Relaxed surfaces of Ti2HfC2 (C2/c)

Miller indices refer to the conventional cell with roughly a = 5.4 Å, b = 9.4 Å, c = 5.4 Å, beta = 109.0°. A slab's termination, or an adsorbate's site, needn't be the most stable one. Unless it was free, the lattice is the bulk crystal's, which may come from another functional.

A (10-1) slab (16 C, 8 Hf and 16 Ti atoms), relaxed in RPBE:
40
Lattice="6.3229 0 0 0 9.383 0 0 0 21.8505" pbc="T T F"
C 3.932 5.504 7.49
C 0.771 8.571 7.49
Hf 2.383 0.697 7.591
Hf 5.544 3.994 7.591
C 0.815 5.509 7.566
Ti 2.376 7.042 7.633
Ti 5.538 7.033 7.633
C 3.977 8.566 7.566
Ti 5.526 0.55 7.664
Ti 2.364 4.142 7.664
C 5.52 0.791 9.748
Ti 0.795 2.33 9.742
Ti 3.957 2.362 9.742
C 2.358 3.9 9.748
C 2.392 0.792 9.802
C 5.554 3.899 9.802
Ti 0.791 5.3 9.84
Hf 3.959 5.478 9.83
Hf 0.797 8.597 9.83
Ti 3.953 8.774 9.84
Ti 2.381 0.609 12.01
Hf 5.537 0.786 12.02
Hf 2.375 3.905 12.02
Ti 5.542 4.083 12.01
C 0.78 5.484 12.049
C 3.942 8.591 12.049
C 3.975 5.483 12.102
Ti 2.377 7.021 12.108
Ti 5.539 7.053 12.108
C 0.814 8.592 12.102
Ti 3.957 2.341 14.218
Ti 0.796 2.35 14.218
Ti 3.969 5.241 14.186
Ti 0.808 8.833 14.186
C 2.357 0.817 14.284
C 5.519 3.874 14.284
Hf 0.789 5.389 14.26
Hf 3.951 8.686 14.26
C 5.563 0.812 14.361
C 2.401 3.879 14.361

A (10-1) slab with Cl added as an adsorbate (16 C, 1 Cl, 8 Hf and 16 Ti atoms), relaxed in RPBE with the first 20 atoms held:
41
Lattice="6.3229 0 0 0 9.383 0 0 0 21.8505" pbc="T T F"
C 3.932 5.504 6.24
C 0.771 8.571 6.24
Hf 2.383 0.697 6.341
Hf 5.544 3.994 6.341
C 0.815 5.509 6.316
C 3.977 8.566 6.316
Ti 5.526 0.55 6.414
Ti 2.364 4.142 6.414
Ti 2.376 7.042 6.383
Ti 5.538 7.033 6.383
C 5.52 0.791 8.498
Ti 0.795 2.33 8.492
Ti 3.957 2.362 8.492
C 2.358 3.9 8.498
C 2.392 0.792 8.552
C 5.554 3.899 8.552
Ti 0.791 5.3 8.59
Hf 3.959 5.478 8.58
Hf 0.797 8.597 8.58
Ti 3.953 8.774 8.59
Ti 2.383 0.601 10.767
Hf 5.535 0.779 10.768
Hf 2.375 3.914 10.776
Ti 5.543 4.086 10.757
C 0.781 5.487 10.8
Ti 5.539 7.053 10.776
C 3.941 8.584 10.796
C 3.976 5.484 10.858
Ti 2.376 7.021 10.884
C 0.815 8.59 10.853
C 2.356 0.797 13.03
Ti 0.802 2.343 12.957
Ti 3.948 2.336 12.958
C 5.517 3.853 12.995
Ti 3.984 5.247 12.966
Hf 0.771 5.387 13.033
Hf 3.971 8.671 13.028
Ti 0.795 8.82 12.956
C 5.564 0.819 13.093
C 2.403 3.893 13.117
Cl 5.469 6.967 14.654

A (10-1) slab with Cl added as an adsorbate (16 C, 1 Cl, 8 Hf and 16 Ti atoms), relaxed in RPBE with the first 20 atoms held:
41
Lattice="6.3229 0 0 0 9.383 0 0 0 21.8505" pbc="T T F"
C 3.932 5.504 6.24
C 0.771 8.571 6.24
Hf 2.383 0.697 6.341
Hf 5.544 3.994 6.341
C 0.815 5.509 6.316
C 3.977 8.566 6.316
Ti 5.526 0.55 6.414
Ti 2.364 4.142 6.414
Ti 2.376 7.042 6.383
Ti 5.538 7.033 6.383
C 5.52 0.791 8.498
Ti 0.795 2.33 8.492
Ti 3.957 2.362 8.492
C 2.358 3.9 8.498
C 2.392 0.792 8.552
C 5.554 3.899 8.552
Ti 0.791 5.3 8.59
Hf 3.959 5.478 8.58
Hf 0.797 8.597 8.58
Ti 3.953 8.774 8.59
Ti 2.374 0.607 10.765
Hf 5.545 0.782 10.773
Hf 2.362 3.912 10.772
Ti 5.554 4.088 10.763
C 0.781 5.501 10.805
C 3.976 5.475 10.842
C 3.942 8.595 10.799
Ti 2.379 7.021 10.86
Ti 5.537 7.051 10.863
C 0.814 8.587 10.867
Ti 3.971 5.243 12.907
C 2.358 0.829 13.012
Ti 0.793 2.359 12.981
Ti 3.955 2.35 12.981
C 5.523 3.877 13.018
Hf 3.949 8.695 13.002
Ti 0.805 8.816 13.002
C 5.559 0.819 13.106
C 2.401 3.886 13.11
Hf 0.796 5.427 13.074
Cl 0.854 7.202 15.007
